Relaxed crystal structures

Ag (P4132), relaxed in r2SCAN+rVV10:
{"group": "P4_132", "cell": {"a": 7.036}, "sites": [["Ag", "8c", 0.0565, 0.0565, 0.0565], ["Ag", "12d", 0.125, 0.1988, 0.4488]]}

Ag (Immm), relaxed in r2SCAN+rVV10:
{"group": "Immm", "cell": {"a": 2.881, "b": 20.03, "c": 28.232}, "sites": [["Ag", "4g", 0, 0.2093, 0], ["Ag", "4g", 0, 0.3559, 0], ["Ag", "2d", 0, 0.5, 0], ["Ag", "8l", 0, 0.069, 0.1394], ["Ag", "8l", 0, 0.2109, 0.1408], ["Ag", "8l", 0, 0.3555, 0.1423], ["Ag", "4j", 0, 0.5, 0.1427], ["Ag", "8l", 0, 0.0717, 0.2856], ["Ag", "8l", 0, 0.2154, 0.2864], ["Ag", "8l", 0, 0.3578, 0.2863], ["Ag", "4j", 0, 0.5, 0.2873], ["Ag", "8l", 0, 0.0721, 0.4287], ["Ag", "8l", 0, 0.2168, 0.4295], ["Ag", "8l", 0, 0.3639, 0.4322]]}

Ag (P-3m1), relaxed in r2SCAN+rVV10:
{"group": "P-3m1", "cell": {"a": 5.75, "c": 27.549}, "sites": [["Ag", "1a", 0, 0, 0], ["Ag", "2d", "1/3", "2/3", 0.0634], ["Ag", "6i", 0.8286, 0.1714, 0.0743], ["Ag", "2d", "2/3", "1/3", 0.1594], ["Ag", "6i", 0.1686, 0.8314, 0.1571], ["Ag", "2c", 0, 0, 0.2423], ["Ag", "6i", 0.4995, 0.5005, 0.2434], ["Ag", "2d", "1/3", "2/3", 0.329], ["Ag", "6i", 0.8336, 0.1664, 0.3286], ["Ag", "2d", "2/3", "1/3", 0.4142], ["Ag", "6i", 0.1666, 0.8334, 0.4144], ["Ag", "1b", 0, 0, 0.5], ["Ag", "3f", 0.5, 0, 0.5]]}

Ag (Cm), relaxed in r2SCAN+rVV10:
{"group": "Cm", "cell": {"a": 24.9, "b": 2.875, "c": 28.411, "beta": 97.95}, "sites": [["Ag", "2a", 0, 0, 0], ["Ag", "2a", 0.2532, 0, -0.084], ["Ag", "2a", 0.3998, 0, -0.0003], ["Ag", "2a", 0.6532, 0, -0.0842], ["Ag", "2a", 0.7995, 0, -0.0005], ["Ag", "2a", 0.1996, 0, -0.0002], ["Ag", "2a", 0.3457, 0, 0.083], ["Ag", "2a", 0.6, 0, 0.0001], ["Ag", "2a", 0.7458, 0, 0.0834], ["Ag", "2a", 0.9462, 0, 0.0833], ["Ag", "2a", 0.0466, 0.5, 0.084], ["Ag", "2a", 0.2919, 0, 0.1669], ["Ag", "2a", 0.4928, 0, 0.1669], ["Ag", "2a", 0.6464, 0.5, 0.0843], ["Ag", "2a", 0.892, 0, 0.1662], ["Ag", "2a", 0.0394, 0, 0.2508], ["Ag", "2a", 0.1929, 0.5, 0.1686], ["Ag", "2a", 0.4383, 0, 0.2491], ["Ag", "2a", 0.5933, 0.5, 0.1684], ["Ag", "2a", 0.8377, 0, 0.2497], ["Ag", "2a", 0.1401, 0.5, 0.2532], ["Ag", "2a", 0.3832, 0, 0.3315], ["Ag", "2a", 0.586, 0, 0.3352], ["Ag", "2a", 0.7392, 0.5, 0.2532], ["Ag", "2a", 0.9846, 0, 0.332], ["Ag", "2a", 0.1329, 0, 0.421], ["Ag", "2a", 0.2852, 0.5, 0.3373], ["Ag", "2a", 0.5303, 0, 0.4157], ["Ag", "2a", 0.6865, 0.5, 0.3386], ["Ag", "2a", 0.9293, 0, 0.4125], ["Ag", "2a", 0.0016, 0, 0.4967], ["Ag", "2a", 0.2322, 0.5, 0.4253], ["Ag", "2a", 0.3887, 0.5, 0.4976], ["Ag", "2a", 0.6041, 0, 0.4998], ["Ag", "2a", 0.83, 0.5, 0.4212], ["Ag", "2a", 0.1723, 0.5, 0.5827], ["Ag", "2a", 0.3662, 0.5, 0.586], ["Ag", "2a", 0.5709, 0.5, 0.5812], ["Ag", "2a", 0.7683, 0.5, 0.5775], ["Ag", "2a", 0.9647, 0.5, 0.575], ["Ag", "2a", 0.1144, 0.5, 0.6652], ["Ag", "2a", 0.3131, 0.5, 0.6653], ["Ag", "2a", 0.5133, 0.5, 0.6615], ["Ag", "2a", 0.7146, 0.5, 0.6657], ["Ag", "2a", 0.9154, 0.5, 0.6662], ["Ag", "2a", 0.0598, 0.5, 0.7471], ["Ag", "2a", 0.2605, 0.5, 0.7491], ["Ag", "2a", 0.4611, 0.5, 0.7487], ["Ag", "2a", 0.6603, 0.5, 0.7487], ["Ag", "2a", 0.8605, 0.5, 0.7487], ["Ag", "2a", 0.2068, 0.5, 0.8324], ["Ag", "2a", 0.4071, 0.5, 0.8323], ["Ag", "2a", 0.6065, 0.5, 0.8317], ["Ag", "2a", 0.8071, 0.5, 0.8325], ["Ag", "2a", 1.0071, 0.5, 0.8323], ["Ag", "2a", 0.8534, 0, 0.9161], ["Ag", "2a", 0.5535, 0.5, 0.9161], ["Ag", "2a", 0.4535, 0, 0.9161]]}

Ag (C2/m), no spin, relaxed in r2SCAN+rVV10:
{"group": "C2/m", "cell": {"a": 54.105, "b": 2.865, "c": 14.919, "beta": 109.81}, "sites": [["Ag", "4i", 0.0208, 0, 0.9028], ["Ag", "4i", 0.5219, 0, 0.0815], ["Ag", "4i", 0.0663, 0, 0.0781], ["Ag", "4i", 0.0635, 0, 0.4115], ["Ag", "4i", 0.0627, 0, 0.741], ["Ag", "4i", 0.5642, 0, 0.2471], ["Ag", "4i", 0.5633, 0, 0.5764], ["Ag", "4i", 0.5655, 0, 0.9075], ["Ag", "4i", 0.1111, 0, 0.2461], ["Ag", "4i", 0.1099, 0, 0.5786], ["Ag", "4i", 0.1114, 0, 0.9124], ["Ag", "4i", 0.612, 0, 0.0795], ["Ag", "4i", 0.6102, 0, 0.4118], ["Ag", "4i", 0.6096, 0, 0.745], ["Ag", "4i", 0.1581, 0, 0.0813], ["Ag", "4i", 0.157, 0, 0.4138], ["Ag", "4i", 0.1562, 0, 0.7464], ["Ag", "4i", 0.6577, 0, 0.2478], ["Ag", "4i", 0.6563, 0, 0.5797], ["Ag", "4i", 0.6573, 0, 0.9136], ["Ag", "4i", 0.2043, 0, 0.2494], ["Ag", "4i", 0.203, 0, 0.5816], ["Ag", "4i", 0.2034, 0, 0.9149], ["Ag", "4i", 0.7042, 0, 0.0823], ["Ag", "4i", 0.7036, 0, 0.4155], ["Ag", "4i", 0.7027, 0, 0.7478], ["Ag", "4i", 0.2504, 0, 0.0838], ["Ag", "4i", 0.2503, 0, 0.417], ["Ag", "4i", 0.2493, 0, 0.7494]]}

Ag (Cm), relaxed in r2SCAN+rVV10:
{"group": "Cm", "cell": {"a": 51.316, "b": 2.868, "c": 14.417, "beta": 102.2}, "sites": [["Ag", "2a", 0.0112, 0.5, 0.4068], ["Ag", "2a", 0.0259, 0.5, 1.0771], ["Ag", "2a", 0.5208, 0.5, 0.245], ["Ag", "2a", 0.0707, 0, 0.067], ["Ag", "2a", 0.0615, 0, 0.4063], ["Ag", "2a", 0.0443, 0, 0.7306], ["Ag", "2a", 0.57, 0, 0.2395], ["Ag", "2a", 0.5522, 0, 0.5685], ["Ag", "2a", 0.5391, 0, 0.8964], ["Ag", "2a", 0.1194, 0, 0.2355], ["Ag", "2a", 0.1032, 0, 0.5661], ["Ag", "2a", 0.0881, 0, 0.8945], ["Ag", "2a", 0.6162, 0, 0.0634], ["Ag", "2a", 0.6116, 0, 0.4016], ["Ag", "2a", 0.5945, 0, 0.729], ["Ag", "2a", 0.1619, 0, 0.0641], ["Ag", "2a", 0.1614, 0, 0.4021], ["Ag", "2a", 0.1445, 0, 0.7304], ["Ag", "2a", 0.6695, 0, 0.2372], ["Ag", "2a", 0.6532, 0, 0.5669], ["Ag", "2a", 0.6369, 0, 0.8941], ["Ag", "2a", 0.22, 0, 0.2442], ["Ag", "2a", 0.2029, 0, 0.5722], ["Ag", "2a", 0.186, 0, 0.8991], ["Ag", "2a", 0.7077, 0, 0.0707], ["Ag", "2a", 0.7112, 0, 0.4079], ["Ag", "2a", 0.6943, 0, 0.7358], ["Ag", "2a", 0.2538, 0, 0.0817], ["Ag", "2a", 0.261, 0, 0.4182], ["Ag", "2a", 0.244, 0, 0.7454], ["Ag", "2a", 0.9805, 0, 0.0827], ["Ag", "2a", 0.4856, 0, 0.9112], ["Ag", "2a", 0.9356, 0, 0.9312], ["Ag", "2a", 0.9527, 0, 0.6083], ["Ag", "2a", 0.968, 0, 0.2761], ["Ag", "2a", 0.4424, 0, 0.7655], ["Ag", "2a", 0.4607, 0, 0.4463], ["Ag", "2a", 0.4372, 0, 0.1078], ["Ag", "2a", 0.8927, 0, 0.7698], ["Ag", "2a", 0.9108, 0, 0.4429], ["Ag", "2a", 0.8918, 0, 0.1093], ["Ag", "2a", 0.3857, 0, 0.9362], ["Ag", "2a", 0.4015, 0, 0.6048], ["Ag", "2a", 0.4185, 0, 0.2785], ["Ag", "2a", 0.8352, 0, 0.9309], ["Ag", "2a", 0.8518, 0, 0.6015], ["Ag", "2a", 0.8692, 0, 0.2756], ["Ag", "2a", 0.3433, 0, 0.7664], ["Ag", "2a", 0.3606, 0, 0.4383], ["Ag", "2a", 0.346, 0, 0.1046], ["Ag", "2a", 0.7937, 0, 0.7571], ["Ag", "2a", 0.8108, 0, 0.4296], ["Ag", "2a", 0.8, 0, 0.0941], ["Ag", "2a", 0.285, 0, 0.9205], ["Ag", "2a", 0.3022, 0, 0.5931], ["Ag", "2a", 0.3197, 0, 0.2669], ["Ag", "2a", 0.7353, 0, 0.9086], ["Ag", "2a", 0.7525, 0, 0.5819], ["Ag", "2a", 0.7701, 0, 0.2552]]}

Ag (Cm), no spin, relaxed in r2SCAN+rVV10:
{"group": "Cm", "cell": {"a": 51.316, "b": 2.868, "c": 14.417, "beta": 102.2}, "sites": [["Ag", "2a", 0.0112, 0.5, 0.4068], ["Ag", "2a", 0.0259, 0.5, 1.0771], ["Ag", "2a", 0.5208, 0.5, 0.245], ["Ag", "2a", 0.0707, 0, 0.067], ["Ag", "2a", 0.0615, 0, 0.4063], ["Ag", "2a", 0.0443, 0, 0.7306], ["Ag", "2a", 0.57, 0, 0.2395], ["Ag", "2a", 0.5522, 0, 0.5685], ["Ag", "2a", 0.5391, 0, 0.8964], ["Ag", "2a", 0.1194, 0, 0.2355], ["Ag", "2a", 0.1032, 0, 0.5661], ["Ag", "2a", 0.0881, 0, 0.8945], ["Ag", "2a", 0.6162, 0, 0.0634], ["Ag", "2a", 0.6116, 0, 0.4016], ["Ag", "2a", 0.5945, 0, 0.729], ["Ag", "2a", 0.1619, 0, 0.0641], ["Ag", "2a", 0.1614, 0, 0.4021], ["Ag", "2a", 0.1445, 0, 0.7304], ["Ag", "2a", 0.6695, 0, 0.2372], ["Ag", "2a", 0.6532, 0, 0.5669], ["Ag", "2a", 0.6369, 0, 0.8941], ["Ag", "2a", 0.22, 0, 0.2442], ["Ag", "2a", 0.2029, 0, 0.5722], ["Ag", "2a", 0.186, 0, 0.8991], ["Ag", "2a", 0.7077, 0, 0.0707], ["Ag", "2a", 0.7112, 0, 0.4079], ["Ag", "2a", 0.6943, 0, 0.7358], ["Ag", "2a", 0.2538, 0, 0.0817], ["Ag", "2a", 0.261, 0, 0.4182], ["Ag", "2a", 0.244, 0, 0.7454], ["Ag", "2a", 0.9805, 0, 0.0827], ["Ag", "2a", 0.4856, 0, 0.9112], ["Ag", "2a", 0.9356, 0, 0.9312], ["Ag", "2a", 0.9527, 0, 0.6083], ["Ag", "2a", 0.968, 0, 0.2761], ["Ag", "2a", 0.4424, 0, 0.7655], ["Ag", "2a", 0.4607, 0, 0.4463], ["Ag", "2a", 0.4372, 0, 0.1078], ["Ag", "2a", 0.8927, 0, 0.7698], ["Ag", "2a", 0.9108, 0, 0.4429], ["Ag", "2a", 0.8918, 0, 0.1093], ["Ag", "2a", 0.3857, 0, 0.9362], ["Ag", "2a", 0.4015, 0, 0.6048], ["Ag", "2a", 0.4185, 0, 0.2785], ["Ag", "2a", 0.8352, 0, 0.9309], ["Ag", "2a", 0.8518, 0, 0.6015], ["Ag", "2a", 0.8692, 0, 0.2756], ["Ag", "2a", 0.3433, 0, 0.7664], ["Ag", "2a", 0.3606, 0, 0.4383], ["Ag", "2a", 0.346, 0, 0.1046], ["Ag", "2a", 0.7937, 0, 0.7571], ["Ag", "2a", 0.8108, 0, 0.4296], ["Ag", "2a", 0.8, 0, 0.0941], ["Ag", "2a", 0.285, 0, 0.9205], ["Ag", "2a", 0.3022, 0, 0.5931], ["Ag", "2a", 0.3197, 0, 0.2669], ["Ag", "2a", 0.7353, 0, 0.9086], ["Ag", "2a", 0.7525, 0, 0.5819], ["Ag", "2a", 0.7701, 0, 0.2552]]}

Ag (C2/m), relaxed in r2SCAN+rVV10:
{"group": "C2/m", "cell": {"a": 24.817, "b": 2.876, "c": 28.269, "beta": 100.02}, "sites": [["Ag", "4i", 0.9345, 0, 0.0384], ["Ag", "4i", 0.5411, 0, 0.04], ["Ag", "4i", 0.0232, 0, 0.1215], ["Ag", "4i", 0.2239, 0, 0.1166], ["Ag", "4i", 0.4214, 0, 0.1203], ["Ag", "4i", 0.6251, 0, 0.1175], ["Ag", "4i", 0.8226, 0, 0.1156], ["Ag", "4i", 0.1074, 0, 0.2034], ["Ag", "4i", 0.3073, 0, 0.2015], ["Ag", "4i", 0.5071, 0, 0.2051], ["Ag", "4i", 0.7071, 0, 0.2019], ["Ag", "4i", 0.9071, 0, 0.2043], ["Ag", "4i", 0.191, 0, 0.2872], ["Ag", "4i", 0.3905, 0, 0.2881], ["Ag", "4i", 0.5911, 0, 0.2884], ["Ag", "4i", 0.7907, 0, 0.2865], ["Ag", "4i", 0.9909, 0, 0.2892], ["Ag", "4i", 0.0747, 0, 0.3732], ["Ag", "4i", 0.2745, 0, 0.372], ["Ag", "4i", 0.4744, 0, 0.3733], ["Ag", "4i", 0.6747, 0, 0.3724], ["Ag", "4i", 0.8742, 0, 0.3726], ["Ag", "4i", 0.1585, 0, 0.4576], ["Ag", "4i", 0.358, 0, 0.4574], ["Ag", "4i", 0.5584, 0, 0.4578], ["Ag", "4i", 0.7581, 0, 0.4573], ["Ag", "4i", 0.9581, 0, 0.4577]]}

Ag (C2/m), no spin, relaxed in r2SCAN+rVV10:
{"group": "C2/m", "cell": {"a": 24.878, "b": 2.873, "c": 25.503, "beta": 93.78}, "sites": [["Ag", "4i", 0.93, 0, 0.0421], ["Ag", "4i", 0.536, 0, 0.0437], ["Ag", "4i", 0.0076, 0, 0.1328], ["Ag", "4i", 0.2089, 0, 0.1278], ["Ag", "4i", 0.4059, 0, 0.1315], ["Ag", "4i", 0.61, 0, 0.1286], ["Ag", "4i", 0.8077, 0, 0.1269], ["Ag", "4i", 0.0813, 0, 0.2224], ["Ag", "4i", 0.2815, 0, 0.2206], ["Ag", "4i", 0.4808, 0, 0.2242], ["Ag", "4i", 0.6812, 0, 0.2208], ["Ag", "4i", 0.881, 0, 0.2234], ["Ag", "4i", 0.1544, 0, 0.3138], ["Ag", "4i", 0.3538, 0, 0.3151], ["Ag", "4i", 0.5543, 0, 0.3151], ["Ag", "4i", 0.7541, 0, 0.3133], ["Ag", "4i", 0.954, 0, 0.3161], ["Ag", "4i", 0.0273, 0, 0.4077], ["Ag", "4i", 0.2272, 0, 0.4066], ["Ag", "4i", 0.4268, 0, 0.4081], ["Ag", "4i", 0.6274, 0, 0.4068], ["Ag", "4i", 0.8268, 0, 0.4074], ["Ag", "4i", 0.1003, 0, 0.4996], ["Ag", "4i", 0.2998, 0, 0.5003], ["Ag", "2d", 0, 0.5, 0.5]]}

Ag (C2/m), relaxed in PBEsol:
{"group": "C2/m", "cell": {"a": 24.77, "b": 2.856, "c": 25.504, "beta": 93.77}, "sites": [["Ag", "4i", 0.9337, 0, 0.0437], ["Ag", "4i", 0.5371, 0, 0.044], ["Ag", "4i", 0.0089, 0, 0.1337], ["Ag", "4i", 0.2095, 0, 0.1319], ["Ag", "4i", 0.4069, 0, 0.1324], ["Ag", "4i", 0.6103, 0, 0.1306], ["Ag", "4i", 0.8084, 0, 0.1313], ["Ag", "4i", 0.0817, 0, 0.2238], ["Ag", "4i", 0.282, 0, 0.2235], ["Ag", "4i", 0.4814, 0, 0.2248], ["Ag", "4i", 0.6814, 0, 0.2232], ["Ag", "4i", 0.8818, 0, 0.2245], ["Ag", "4i", 0.1545, 0, 0.3153], ["Ag", "4i", 0.3543, 0, 0.316], ["Ag", "4i", 0.5545, 0, 0.3159], ["Ag", "4i", 0.7544, 0, 0.3151], ["Ag", "4i", 0.9544, 0, 0.3166], ["Ag", "4i", 0.0274, 0, 0.4081], ["Ag", "4i", 0.2273, 0, 0.4075], ["Ag", "4i", 0.4271, 0, 0.4083], ["Ag", "4i", 0.6274, 0, 0.4075], ["Ag", "4i", 0.8271, 0, 0.4079], ["Ag", "4i", 0.1002, 0, 0.4998], ["Ag", "4i", 0.2999, 0, 0.5002], ["Ag", "2d", 0, 0.5, 0.5]]}

Ag (P2/m), no spin, relaxed in r2SCAN+rVV10:
{"group": "P2/m", "cell": {"a": 9.922, "b": 2.872, "c": 24.587, "beta": 109.51}, "sites": [["Ag", "2m", 0.8555, 0, 0.0462], ["Ag", "2n", 0.1229, 0.5, 0.0481], ["Ag", "2m", 0.1202, 0, 0.1463], ["Ag", "2n", 0.3718, 0.5, 0.1414], ["Ag", "2m", 0.6171, 0, 0.1393], ["Ag", "2n", 0.8661, 0.5, 0.145], ["Ag", "2n", 0.1218, 0.5, 0.2471], ["Ag", "2m", 0.3716, 0, 0.245], ["Ag", "2n", 0.6197, 0.5, 0.2426], ["Ag", "2m", 0.871, 0, 0.2459], ["Ag", "2m", 0.1231, 0, 0.3484], ["Ag", "2n", 0.3731, 0.5, 0.3474], ["Ag", "2m", 0.6221, 0, 0.3456], ["Ag", "2n", 0.8716, 0.5, 0.3468], ["Ag", "2n", 0.1244, 0.5, 0.4497], ["Ag", "2m", 0.3747, 0, 0.4496], ["Ag", "2n", 0.6242, 0.5, 0.4482], ["Ag", "2m", 0.874, 0, 0.4486]]}

Ag (C2/m), no spin, relaxed in r2SCAN+rVV10:
{"group": "C2/m", "cell": {"a": 46.398, "b": 2.878, "c": 9.886, "beta": 91.46}, "sites": [["Ag", "4i", 0.0234, 0, 0.8204], ["Ag", "4i", 0.5239, 0, 0.087], ["Ag", "4i", 0.0732, 0, 0.0124], ["Ag", "4i", 0.5703, 0, 0.2676], ["Ag", "4i", 0.0691, 0, 0.5147], ["Ag", "4i", 0.5729, 0, 0.7591], ["Ag", "4i", 0.6236, 0, 0.9383], ["Ag", "4i", 0.1223, 0, 0.1899], ["Ag", "4i", 0.6209, 0, 0.4398], ["Ag", "4i", 0.1232, 0, 0.6883], ["Ag", "4i", 0.1744, 0, 0.8634], ["Ag", "4i", 0.6735, 0, 0.1145], ["Ag", "4i", 0.1725, 0, 0.3649], ["Ag", "4i", 0.6735, 0, 0.6128], ["Ag", "4i", 0.725, 0, 0.7869], ["Ag", "4i", 0.2246, 0, 0.0384], ["Ag", "4i", 0.7238, 0, 0.2888], ["Ag", "4i", 0.2246, 0, 0.5378]]}

Ag (C2/m), relaxed in PBEsol:
{"group": "C2/m", "cell": {"a": 46.371, "b": 2.859, "c": 9.85, "beta": 91.58}, "sites": [["Ag", "4i", 0.0243, 0, 0.8304], ["Ag", "4i", 0.5241, 0, 0.0901], ["Ag", "4i", 0.0736, 0, 0.0155], ["Ag", "4i", 0.5713, 0, 0.2687], ["Ag", "4i", 0.0714, 0, 0.5161], ["Ag", "4i", 0.5733, 0, 0.7615], ["Ag", "4i", 0.6239, 0, 0.9397], ["Ag", "4i", 0.123, 0, 0.1907], ["Ag", "4i", 0.6222, 0, 0.4402], ["Ag", "4i", 0.1236, 0, 0.6899], ["Ag", "4i", 0.1745, 0, 0.8641], ["Ag", "4i", 0.6739, 0, 0.1147], ["Ag", "4i", 0.1732, 0, 0.365], ["Ag", "4i", 0.6738, 0, 0.6135], ["Ag", "4i", 0.7249, 0, 0.7873], ["Ag", "4i", 0.2247, 0, 0.0384], ["Ag", "4i", 0.7242, 0, 0.2886], ["Ag", "4i", 0.2246, 0, 0.5379]]}

Ag (C2/m), relaxed in r2SCAN+rVV10:
{"group": "C2/m", "cell": {"a": 46.398, "b": 2.878, "c": 9.886, "beta": 91.47}, "sites": [["Ag", "4i", 0.0234, 0, 0.8204], ["Ag", "4i", 0.5239, 0, 0.087], ["Ag", "4i", 0.0732, 0, 0.0123], ["Ag", "4i", 0.5703, 0, 0.2675], ["Ag", "4i", 0.0691, 0, 0.5146], ["Ag", "4i", 0.5728, 0, 0.759], ["Ag", "4i", 0.6236, 0, 0.9382], ["Ag", "4i", 0.1223, 0, 0.1898], ["Ag", "4i", 0.6209, 0, 0.4398], ["Ag", "4i", 0.1232, 0, 0.6883], ["Ag", "4i", 0.1744, 0, 0.8634], ["Ag", "4i", 0.6735, 0, 0.1144], ["Ag", "4i", 0.1725, 0, 0.3649], ["Ag", "4i", 0.6735, 0, 0.6128], ["Ag", "4i", 0.725, 0, 0.7869], ["Ag", "4i", 0.2246, 0, 0.0383], ["Ag", "4i", 0.7238, 0, 0.2888], ["Ag", "4i", 0.2246, 0, 0.5377]]}
